Relaxed structures from a DFT study of these cases:
- tris(dimethylamino)silane adsorbed on bare Cu(111)
- the reaction SiH(NMe2)3 → Si(NMe2)3* + H* (SiH(NMe2)3 = tris(dimethylamino)silane) on bare Cu(111)
- the reaction SiH(NMe2)3 → SiH(NMe2)2* + NMe2* (SiH(NMe2)3 = tris(dimethylamino)silane) on bare Cu(111)

They can include metastable forms and reference structures, such as a clean host or a free molecule. Learned potentials proposed many of the starting structures, and made any amorphous part.

A slab (C6Cu64H19N3Si), relaxed in r2SCAN+rVV10 with the first 32 atoms held:
93
Lattice="10.07 0 0 -5.035 8.7209 0 0 0 27.5" pbc="T T F"
Cu 0 1.454 6
Cu 2.518 1.454 6
Cu 5.035 1.454 6
Cu 7.552 1.454 6
Cu -1.259 3.634 6
Cu 1.259 3.634 6
Cu 3.776 3.634 6
Cu 6.294 3.634 6
Cu -2.518 5.814 6
Cu 0 5.814 6
Cu 2.518 5.814 6
Cu 5.035 5.814 6
Cu -3.776 7.994 6
Cu -1.259 7.994 6
Cu 1.259 7.994 6
Cu 3.776 7.994 6
Cu 1.259 0.727 8.056
Cu 3.776 0.727 8.056
Cu 6.294 0.727 8.056
Cu 8.811 0.727 8.056
Cu 0 2.907 8.056
Cu 2.518 2.907 8.056
Cu 5.035 2.907 8.056
Cu 7.552 2.907 8.056
Cu -1.259 5.087 8.056
Cu 1.259 5.087 8.056
Cu 3.776 5.087 8.056
Cu 6.294 5.087 8.056
Cu -2.518 7.267 8.056
Cu 0 7.267 8.056
Cu 2.518 7.267 8.056
Cu 5.035 7.267 8.056
Cu 2.509 0.004 10.097
Cu 5.027 0.004 10.097
Cu 7.545 0.015 10.12
Cu 10.062 0.005 10.1
Cu 1.251 2.186 10.097
Cu 3.768 2.188 10.092
Cu 6.295 2.18 10.118
Cu 8.794 2.182 10.119
Cu -0.006 4.366 10.094
Cu 2.509 4.365 10.096
Cu 5.025 4.366 10.094
Cu 7.544 4.366 10.099
Cu -1.266 6.545 10.099
Cu 1.252 6.543 10.096
Cu 3.767 6.543 10.095
Cu 6.285 6.544 10.1
Cu -0.001 1.458 12.125
Cu 2.512 1.46 12.13
Cu 5.008 1.458 12.123
Cu 1.252 3.643 12.13
Cu 3.764 3.641 12.134
Cu -1.263 3.66 12.126
Cu 6.277 3.657 12.122
Cu -2.527 5.826 12.141
Cu -0.01 5.819 12.14
Cu 2.509 5.816 12.137
Cu 5.024 5.82 12.139
Cu -3.781 7.997 12.134
Cu -1.272 7.998 12.137
Cu 1.239 7.986 12.121
Cu 3.775 7.982 12.126
Cu 7.545 1.46 12.212
H 7.418 1.454 13.968
H 1.354 0.276 14.599
H 1.35 2.649 14.604
H 6.035 3.173 14.598
H 1.001 8.455 14.603
Si 8.152 1.454 15.313
H -0.015 3.551 15.279
H 6.608 4.682 15.314
H 1.591 6.942 15.299
H 5.028 8.087 15.271
C 0.606 0.257 15.407
N -0.208 1.458 15.373
C 0.602 2.663 15.412
C 6.416 3.62 15.521
C 1.392 8 15.519
N 7.622 2.948 15.959
N 2.595 8.677 15.957
H 5.617 3.559 16.274
H 0.598 8.046 16.278
H 1.154 0.173 16.356
H 1.149 2.744 16.362
H -1.654 4.529 17.107
H 3.41 7.094 17.087
C -1.941 3.474 17.212
C 3.111 8.145 17.203
H -1.062 2.916 17.537
H 3.984 8.709 17.532
H 7.373 3.413 18.007
H 2.356 8.19 18

A slab (C6Cu64H19N3Si), relaxed in r2SCAN+rVV10 with the first 32 atoms held:
93
Lattice="10.07 0 0 -5.035 8.7209 0 0 0 27.5" pbc="T T F"
Cu 0 1.454 6
Cu 2.518 1.454 6
Cu 5.035 1.454 6
Cu 7.552 1.454 6
Cu -1.259 3.634 6
Cu 1.259 3.634 6
Cu 3.776 3.634 6
Cu 6.294 3.634 6
Cu -2.518 5.814 6
Cu 0 5.814 6
Cu 2.518 5.814 6
Cu 5.035 5.814 6
Cu -3.776 7.994 6
Cu -1.259 7.994 6
Cu 1.259 7.994 6
Cu 3.776 7.994 6
Cu 1.259 0.727 8.056
Cu 3.776 0.727 8.056
Cu 6.294 0.727 8.056
Cu 8.811 0.727 8.056
Cu 0 2.907 8.056
Cu 2.518 2.907 8.056
Cu 5.035 2.907 8.056
Cu 7.552 2.907 8.056
Cu -1.259 5.087 8.056
Cu 1.259 5.087 8.056
Cu 3.776 5.087 8.056
Cu 6.294 5.087 8.056
Cu -2.518 7.267 8.056
Cu 0 7.267 8.056
Cu 2.518 7.267 8.056
Cu 5.035 7.267 8.056
Cu 2.511 0.004 10.086
Cu 10.066 0.004 10.078
Cu 1.254 2.181 10.079
Cu 3.764 2.184 10.088
Cu 6.282 2.188 10.089
Cu 8.809 2.181 10.078
Cu -0.006 4.38 10.109
Cu 2.51 4.377 10.105
Cu 5.026 4.365 10.099
Cu 7.54 4.366 10.091
Cu -1.258 6.539 10.112
Cu 3.758 6.537 10.104
Cu 6.284 6.549 10.088
Cu 0.009 8.718 10.129
Cu 2.492 8.714 10.123
Cu 1.244 6.558 10.185
Cu -0.003 1.456 12.112
Cu 2.508 1.454 12.133
Cu 5.017 1.486 12.115
Cu 7.548 1.488 12.096
Cu -1.284 3.625 12.104
Cu 1.253 3.61 12.092
Cu 3.774 3.629 12.134
Cu 6.281 3.643 12.145
Cu -2.549 5.815 12.117
Cu 5.038 5.816 12.134
Cu -3.781 8.001 12.135
Cu -1.288 8.005 12.108
Cu 3.802 8.004 12.084
Cu -0.043 5.798 12.222
Cu 2.525 5.804 12.182
Cu 1.25 8.036 12.31
H 2.509 5.779 14.016
H 7.85 0.964 14.581
N 1.425 8.097 14.583
H 3.558 8.084 14.612
H -0.702 3.574 14.663
H -0.606 8.7 14.721
H 1.049 3.734 14.808
H -2.112 5.4 14.767
N -0.031 5.562 14.813
H -1.537 7.051 14.841
H 5.605 1.262 14.911
Si 1.493 6.368 14.961
C 2.722 8.677 14.999
C 5.395 0.217 15.159
C 0.095 4.139 15.159
C -1.349 6.049 15.214
H 4.114 5.67 15.633
H 7.834 0.009 16.093
H 0.024 3.982 16.245
H 5.346 0.123 16.254
H -1.484 6.031 16.306
N 2.225 6.023 16.471
C 3.647 5.784 16.613
H 4.154 6.607 17.137
H 3.828 4.861 17.18
H 0.448 6.262 17.556
C 1.516 6.116 17.729
H 1.639 5.199 18.321
H 1.875 6.956 18.343

A slab (C6Cu64H19N3Si), relaxed in r2SCAN+rVV10 with the first 32 atoms held:
93
Lattice="10.07 0 0 -5.035 8.7209 0 0 0 27.5" pbc="T T F"
Cu 0 1.454 6
Cu 2.518 1.454 6
Cu 5.035 1.454 6
Cu 7.552 1.454 6
Cu -1.259 3.634 6
Cu 1.259 3.634 6
Cu 3.776 3.634 6
Cu 6.294 3.634 6
Cu -2.518 5.814 6
Cu 0 5.814 6
Cu 2.518 5.814 6
Cu 5.035 5.814 6
Cu -3.776 7.994 6
Cu -1.259 7.994 6
Cu 1.259 7.994 6
Cu 3.776 7.994 6
Cu 1.259 0.727 8.056
Cu 3.776 0.727 8.056
Cu 6.294 0.727 8.056
Cu 8.811 0.727 8.056
Cu 0 2.907 8.056
Cu 2.518 2.907 8.056
Cu 5.035 2.907 8.056
Cu 7.552 2.907 8.056
Cu -1.259 5.087 8.056
Cu 1.259 5.087 8.056
Cu 3.776 5.087 8.056
Cu 6.294 5.087 8.056
Cu -2.518 7.267 8.056
Cu 0 7.267 8.056
Cu 2.518 7.267 8.056
Cu 5.035 7.267 8.056
Cu 2.507 0.003 10.093
Cu 5.027 0.005 10.097
Cu 7.547 0.004 10.095
Cu 10.062 0.004 10.095
Cu 1.249 2.184 10.096
Cu 3.769 2.185 10.097
Cu 6.285 2.184 10.1
Cu 8.803 2.182 10.095
Cu -0.011 4.374 10.119
Cu 2.51 4.364 10.098
Cu 5.028 4.366 10.099
Cu 7.542 4.365 10.099
Cu -1.259 6.54 10.12
Cu 1.242 6.538 10.12
Cu 3.77 6.546 10.095
Cu 6.284 6.546 10.095
Cu -0.012 1.453 12.131
Cu 2.509 1.457 12.128
Cu 5.025 1.461 12.142
Cu 7.541 1.459 12.137
Cu -1.286 3.626 12.125
Cu 1.255 3.631 12.123
Cu 3.772 3.637 12.131
Cu 6.278 3.635 12.142
Cu -2.546 5.816 12.125
Cu 2.529 5.817 12.126
Cu 5.025 5.82 12.141
Cu -3.788 8.002 12.133
Cu -1.276 8.015 12.124
Cu 1.255 8.014 12.12
Cu 3.771 7.999 12.134
Cu -0.009 5.814 12.215
H -0.026 5.931 13.97
H 0.484 1.792 14.588
H 2.665 2.72 14.603
H -2.162 6.475 14.603
H 1.008 7.881 14.584
H -0.888 2.69 15.253
H 2.964 4.323 15.287
Si 0.281 5.259 15.313
H 6.777 5.336 15.339
H 2.638 7.944 15.261
C 0.17 2.472 15.396
C 2.383 3.41 15.413
N 0.96 3.689 15.37
C -2.407 5.956 15.535
C 1.591 7.709 15.494
N 1.451 6.339 15.943
N -1.293 5.145 15.977
H 0.301 1.931 16.344
H -2.683 6.719 16.278
H 1.24 8.426 16.251
H 2.665 2.933 16.363
H 7.676 3.756 17.119
H 3.235 6.224 17.061
C -1.559 4.461 17.227
C 2.153 6.086 17.186
H 1.981 5.065 17.527
H -0.684 3.899 17.553
H -1.825 5.171 18.022
H 1.82 6.77 17.979

A slab (C6Cu64H19N3Si), relaxed in r2SCAN+rVV10 with the first 32 atoms held:
93
Lattice="10.07 0 0 -5.035 8.7209 0 0 0 27.5" pbc="T T F"
Cu 0 1.454 6
Cu 2.518 1.454 6
Cu 5.035 1.454 6
Cu 7.552 1.454 6
Cu -1.259 3.634 6
Cu 1.259 3.634 6
Cu 3.776 3.634 6
Cu 6.294 3.634 6
Cu -2.518 5.814 6
Cu 0 5.814 6
Cu 2.518 5.814 6
Cu 5.035 5.814 6
Cu -3.776 7.994 6
Cu -1.259 7.994 6
Cu 1.259 7.994 6
Cu 3.776 7.994 6
Cu 1.259 0.727 8.056
Cu 3.776 0.727 8.056
Cu 6.294 0.727 8.056
Cu 8.811 0.727 8.056
Cu 0 2.907 8.056
Cu 2.518 2.907 8.056
Cu 5.035 2.907 8.056
Cu 7.552 2.907 8.056
Cu -1.259 5.087 8.056
Cu 1.259 5.087 8.056
Cu 3.776 5.087 8.056
Cu 6.294 5.087 8.056
Cu -2.518 7.267 8.056
Cu 0 7.267 8.056
Cu 2.518 7.267 8.056
Cu 5.035 7.267 8.056
Cu 10.061 0.009 10.079
Cu 1.248 2.182 10.08
Cu 3.769 2.184 10.084
Cu 6.285 2.184 10.085
Cu 8.804 2.185 10.084
Cu -0.009 4.371 10.083
Cu 2.51 4.365 10.084
Cu 5.028 4.364 10.091
Cu 7.545 4.365 10.088
Cu 3.771 6.546 10.086
Cu 6.284 6.544 10.088
Cu -1.27 6.567 10.131
Cu 1.253 6.565 10.126
Cu -2.502 8.715 10.131
Cu 2.486 8.715 10.129
Cu -0.01 8.701 10.186
Cu -0.011 1.463 12.124
Cu 2.497 1.481 12.098
Cu 5.026 1.493 12.103
Cu 7.551 1.478 12.101
Cu -1.271 3.64 12.119
Cu 1.251 3.638 12.104
Cu 3.768 3.648 12.131
Cu 6.283 3.648 12.133
Cu -2.537 5.806 12.112
Cu -0.012 5.815 12.106
Cu 2.522 5.807 12.106
Cu 5.025 5.815 12.126
Cu -3.807 8 12.1
Cu 3.784 7.999 12.107
Cu 1.261 7.994 12.339
Cu -1.28 8.002 12.364
H 0.726 5.141 14.3
H 2.249 1.082 14.504
H 7.7 1.077 14.51
H -3.531 7.619 14.563
H 3.941 1.518 14.712
H 5.996 1.456 14.721
H 3.494 7.671 14.663
N -1.495 8.146 14.708
H -2.447 6.247 14.824
N 1.44 8.099 14.763
H 2.481 6.247 14.897
C 3.171 0.818 15.036
H -0.671 4.293 14.956
C 6.793 0.793 15.057
C -2.634 7.287 15.099
C 0.24 4.843 15.235
C 2.604 7.291 15.179
Si -0.043 7.628 15.597
H 0.913 4.146 15.752
H 2.997 0.945 16.114
H 6.971 0.953 16.13
N -0.049 5.992 16.065
H -2.838 7.348 16.179
H 2.776 7.353 16.263
H -0.098 8.387 16.88
H -1.649 5.106 17.136
C -0.687 5.606 17.313
H -0.044 4.91 17.864
H -0.866 6.477 17.945

A slab (C6Cu64H19N3Si), relaxed in r2SCAN+rVV10 with the first 32 atoms held:
93
Lattice="10.07 0 0 -5.035 8.7209 0 0 0 27.5" pbc="T T F"
Cu 0 1.454 6
Cu 2.518 1.454 6
Cu 5.035 1.454 6
Cu 7.552 1.454 6
Cu -1.259 3.634 6
Cu 1.259 3.634 6
Cu 3.776 3.634 6
Cu 6.294 3.634 6
Cu -2.518 5.814 6
Cu 0 5.814 6
Cu 2.518 5.814 6
Cu 5.035 5.814 6
Cu -3.776 7.994 6
Cu -1.259 7.994 6
Cu 1.259 7.994 6
Cu 3.776 7.994 6
Cu 1.259 0.727 8.056
Cu 3.776 0.727 8.056
Cu 6.294 0.727 8.056
Cu 8.811 0.727 8.056
Cu 0 2.907 8.056
Cu 2.518 2.907 8.056
Cu 5.035 2.907 8.056
Cu 7.552 2.907 8.056
Cu -1.259 5.087 8.056
Cu 1.259 5.087 8.056
Cu 3.776 5.087 8.056
Cu 6.294 5.087 8.056
Cu -2.518 7.267 8.056
Cu 0 7.267 8.056
Cu 2.518 7.267 8.056
Cu 5.035 7.267 8.056
Cu -0.003 0.004 10.079
Cu 2.511 0.004 10.086
Cu 5.037 0.001 10.113
Cu -1.26 2.182 10.077
Cu 1.254 2.182 10.078
Cu 3.765 2.185 10.088
Cu 6.283 2.189 10.09
Cu -0.007 4.386 10.123
Cu 2.512 4.378 10.104
Cu 5.026 4.367 10.099
Cu 7.54 4.367 10.089
Cu -1.252 6.535 10.128
Cu 3.758 6.539 10.106
Cu 6.285 6.55 10.087
Cu 2.498 8.717 10.11
Cu 1.236 6.546 10.186
Cu -0.002 1.456 12.111
Cu 2.51 1.455 12.135
Cu 5.02 1.481 12.117
Cu 7.549 1.48 12.103
Cu -1.29 3.621 12.096
Cu 1.264 3.608 12.085
Cu 3.777 3.63 12.132
Cu 6.281 3.641 12.143
Cu -2.554 5.814 12.114
Cu 5.038 5.819 12.134
Cu -3.781 8.003 12.133
Cu -1.282 8.015 12.106
Cu 3.795 8.012 12.092
Cu 2.53 5.811 12.182
Cu 1.254 8.04 12.227
Cu -0.042 5.802 12.308
H 2.545 5.828 14.02
H -0.701 3.632 14.575
H 1.058 3.78 14.612
N -0.008 5.626 14.578
H 7.896 0.997 14.65
H -1.534 7.096 14.719
H 4.463 0.002 14.82
H 5.616 1.317 14.776
N 1.469 8.147 14.794
H 3.592 8.118 14.79
H -2.071 5.44 14.899
C 0.128 4.212 14.995
Si 1.526 6.423 14.957
C 7.801 0.022 15.144
C 5.426 0.326 15.205
C -1.266 6.136 15.153
H 3.434 4.503 15.641
H 0.118 4.121 16.09
H 7.901 0.158 16.23
H -1.21 6.22 16.248
H 5.369 0.433 16.299
N 2.183 5.968 16.471
C 3.101 4.857 16.619
H 2.641 4.008 17.146
H 3.989 5.163 17.187
H 1.088 7.388 17.555
C 1.728 6.521 17.728
H 1.153 5.791 18.317
H 2.576 6.847 18.344

A slab (C6Cu64H19N3Si), relaxed in r2SCAN+rVV10 with the first 32 atoms held:
93
Lattice="10.07 0 0 -5.035 8.7209 0 0 0 27.5" pbc="T T F"
Cu 0 1.454 6
Cu 2.518 1.454 6
Cu 5.035 1.454 6
Cu 7.552 1.454 6
Cu -1.259 3.634 6
Cu 1.259 3.634 6
Cu 3.776 3.634 6
Cu 6.294 3.634 6
Cu -2.518 5.814 6
Cu 0 5.814 6
Cu 2.518 5.814 6
Cu 5.035 5.814 6
Cu -3.776 7.994 6
Cu -1.259 7.994 6
Cu 1.259 7.994 6
Cu 3.776 7.994 6
Cu 1.259 0.727 8.056
Cu 3.776 0.727 8.056
Cu 6.294 0.727 8.056
Cu 8.811 0.727 8.056
Cu 0 2.907 8.056
Cu 2.518 2.907 8.056
Cu 5.035 2.907 8.056
Cu 7.552 2.907 8.056
Cu -1.259 5.087 8.056
Cu 1.259 5.087 8.056
Cu 3.776 5.087 8.056
Cu 6.294 5.087 8.056
Cu -2.518 7.267 8.056
Cu 0 7.267 8.056
Cu 2.518 7.267 8.056
Cu 5.035 7.267 8.056
Cu 2.501 0 10.077
Cu 5.024 0.005 10.081
Cu 7.551 0.006 10.086
Cu 10.063 0.002 10.087
Cu 1.247 2.197 10.107
Cu 3.767 2.182 10.082
Cu 6.289 2.187 10.094
Cu 8.805 2.186 10.087
Cu 2.499 4.366 10.13
Cu 5.03 4.369 10.09
Cu 7.545 4.366 10.089
Cu -1.251 6.532 10.125
Cu 1.24 6.531 10.145
Cu 3.758 6.539 10.11
Cu 6.284 6.548 10.087
Cu 0.004 4.381 10.163
Cu -0.02 1.443 12.113
Cu 2.513 1.442 12.102
Cu 5.03 1.465 12.12
Cu 7.543 1.463 12.138
Cu -1.293 3.624 12.11
Cu 3.797 3.624 12.097
Cu 6.286 3.636 12.139
Cu -2.555 5.818 12.113
Cu 5.035 5.818 12.132
Cu -3.79 7.999 12.135
Cu -1.287 8.023 12.095
Cu 1.258 8.039 12.085
Cu 3.771 8.009 12.129
Cu 1.252 3.606 12.219
Cu 2.523 5.82 12.18
Cu -0.041 5.838 12.31
H 2.542 5.794 14.019
N -0.008 6.017 14.578
H 1.073 7.855 14.613
H -0.685 8.016 14.573
H 2.831 1.905 14.675
H -1.547 4.559 14.713
H 0.556 1.602 14.783
H -0.59 2.924 14.804
N 1.452 3.487 14.815
H 3.575 3.499 14.818
H -2.068 6.22 14.9
Si 1.521 5.21 14.962
C 0.138 7.43 14.994
C 0.363 2.594 15.208
C 2.743 2.881 15.168
C -1.27 5.515 15.152
H 3.45 7.119 15.641
H 0.126 7.522 16.089
H -1.216 5.426 16.247
H 0.283 2.488 16.3
H 2.839 2.743 16.254
N 2.181 5.671 16.475
C 3.089 6.791 16.619
H 2.614 7.653 17.111
H 3.962 6.502 17.219
H 1.076 4.26 17.561
C 1.723 5.122 17.733
H 2.569 4.789 18.348
H 1.155 5.857 18.323

A slab (C6Cu64H19N3Si), relaxed in r2SCAN+rVV10 with the first 32 atoms held:
93
Lattice="10.07 0 0 -5.035 8.7209 0 0 0 27.5" pbc="T T F"
Cu 0 1.454 6
Cu 2.518 1.454 6
Cu 5.035 1.454 6
Cu 7.552 1.454 6
Cu -1.259 3.634 6
Cu 1.259 3.634 6
Cu 3.776 3.634 6
Cu 6.294 3.634 6
Cu -2.518 5.814 6
Cu 0 5.814 6
Cu 2.518 5.814 6
Cu 5.035 5.814 6
Cu -3.776 7.994 6
Cu -1.259 7.994 6
Cu 1.259 7.994 6
Cu 3.776 7.994 6
Cu 1.259 0.727 8.056
Cu 3.776 0.727 8.056
Cu 6.294 0.727 8.056
Cu 8.811 0.727 8.056
Cu 0 2.907 8.056
Cu 2.518 2.907 8.056
Cu 5.035 2.907 8.056
Cu 7.552 2.907 8.056
Cu -1.259 5.087 8.056
Cu 1.259 5.087 8.056
Cu 3.776 5.087 8.056
Cu 6.294 5.087 8.056
Cu -2.518 7.267 8.056
Cu 0 7.267 8.056
Cu 2.518 7.267 8.056
Cu 5.035 7.267 8.056
Cu 5.024 0.025 10.104
Cu -1.26 2.185 10.086
Cu 1.257 2.183 10.088
Cu 3.768 2.18 10.081
Cu 6.281 2.182 10.064
Cu 0 4.371 10.086
Cu 2.532 4.355 10.104
Cu 5.028 4.394 10.124
Cu 7.528 4.358 10.108
Cu -1.266 6.548 10.084
Cu 1.255 6.544 10.079
Cu 6.276 6.544 10.13
Cu -2.543 8.713 10.108
Cu 2.531 8.709 10.119
Cu 5.019 8.718 10.125
Cu 3.796 6.56 10.182
Cu 0.012 1.497 12.107
Cu 2.494 1.455 12.115
Cu 7.543 1.478 12.073
Cu -1.256 3.647 12.109
Cu 1.254 3.647 12.13
Cu 6.296 3.609 12.142
Cu -2.487 5.819 12.102
Cu -0.002 5.818 12.129
Cu 2.486 5.804 12.104
Cu -1.266 7.995 12.121
Cu 1.224 7.996 12.099
Cu 5.024 1.448 12.173
Cu 3.756 3.616 12.159
Cu -3.788 8.009 12.207
Cu 5.044 5.795 12.312
Cu 3.729 8.046 12.298
H 5.034 2.89 13.096
Si 5.358 7.552 14.278
H 2.902 0.188 14.444
H -2.684 5.796 14.54
N 5.257 5.764 14.531
N 3.719 8.271 14.518
H -0.369 1.453 14.563
H 7.931 1.487 14.646
H 2.278 6.718 14.631
H 6.656 4.195 14.736
H 3.245 5.117 14.718
H 1.671 8.332 14.929
C 8.826 0.945 14.976
C 6.555 5.253 15.002
C 2.522 7.665 15.106
H 4.456 3.95 15.193
C 4.202 5.013 15.222
C 2.611 0.035 15.487
N -3.748 8.191 15.564
H 2.656 1.01 15.993
H -1.672 8.1 15.952
H 8.885 0.995 16.071
H 6.644 5.356 16.092
H 2.624 7.517 16.191
H 4.102 5.314 16.273
C -4.193 7.995 16.928
H 4.876 7.558 16.953
H 0.806 0.226 17.476
H -3.521 7.323 17.484

A slab (C6Cu64H19N3Si), relaxed in r2SCAN+rVV10 with the first 32 atoms held:
93
Lattice="10.07 0 0 -5.035 8.7209 0 0 0 27.5" pbc="T T F"
Cu 0 1.454 6
Cu 2.518 1.454 6
Cu 5.035 1.454 6
Cu 7.552 1.454 6
Cu -1.259 3.634 6
Cu 1.259 3.634 6
Cu 3.776 3.634 6
Cu 6.294 3.634 6
Cu -2.518 5.814 6
Cu 0 5.814 6
Cu 2.518 5.814 6
Cu 5.035 5.814 6
Cu -3.776 7.994 6
Cu -1.259 7.994 6
Cu 1.259 7.994 6
Cu 3.776 7.994 6
Cu 1.259 0.727 8.056
Cu 3.776 0.727 8.056
Cu 6.294 0.727 8.056
Cu 8.811 0.727 8.056
Cu 0 2.907 8.056
Cu 2.518 2.907 8.056
Cu 5.035 2.907 8.056
Cu 7.552 2.907 8.056
Cu -1.259 5.087 8.056
Cu 1.259 5.087 8.056
Cu 3.776 5.087 8.056
Cu 6.294 5.087 8.056
Cu -2.518 7.267 8.056
Cu 0 7.267 8.056
Cu 2.518 7.267 8.056
Cu 5.035 7.267 8.056
Cu 7.546 0.016 10.111
Cu 1.25 2.19 10.069
Cu 3.794 2.177 10.111
Cu 6.289 2.15 10.14
Cu 8.783 2.165 10.107
Cu -0.005 4.37 10.074
Cu 2.511 4.368 10.088
Cu 5.027 4.367 10.078
Cu 7.549 4.357 10.066
Cu -3.783 6.561 10.109
Cu -1.257 6.572 10.119
Cu 1.256 6.555 10.087
Cu 3.761 6.55 10.086
Cu -5.015 8.709 10.131
Cu -2.518 8.715 10.144
Cu -0.033 8.72 10.158
Cu 0.009 1.481 12.085
Cu 2.487 1.539 12.067
Cu -1.243 3.65 12.092
Cu 1.245 3.665 12.124
Cu 3.764 3.671 12.124
Cu 6.271 3.659 12.076
Cu -2.524 5.752 12.059
Cu 0.002 5.805 12.112
Cu 2.516 5.814 12.131
Cu 5.011 5.811 12.114
Cu 1.262 7.955 12.141
Cu 3.779 7.972 12.113
Cu 4.988 1.483 12.232
Cu 7.596 1.485 12.264
Cu -3.804 7.998 12.27
Cu -1.289 7.982 12.331
N -2.617 7.987 13.876
H 5.006 1.48 14.043
Si 6.092 0.343 14.093
H 2.314 1.373 14.2
H -2.527 5.878 14.176
N 7.479 1.453 14.424
H 6.372 3.242 14.63
H 1.071 6.246 14.65
H 3.779 8.542 14.61
C -2.631 6.813 14.747
C 2.356 0.427 14.76
H -1.947 3.414 14.843
H -0.533 1.418 14.873
C 8.641 0.811 15.045
C 7.262 2.764 15.044
H -3.574 6.748 15.312
H 1.462 0.385 15.399
H 3.237 0.467 15.414
H -1.799 6.855 15.462
N 0.71 8.13 15.501
C 0.999 6.715 15.634
H 8.495 0.698 16.129
H 7.145 2.672 16.133
H 0.206 6.209 16.198
H 1.948 6.541 16.164
H 5.317 1.12 16.643
C 5.574 0.068 16.782
H -0.276 8.319 17.35
H 6.481 0.013 17.403
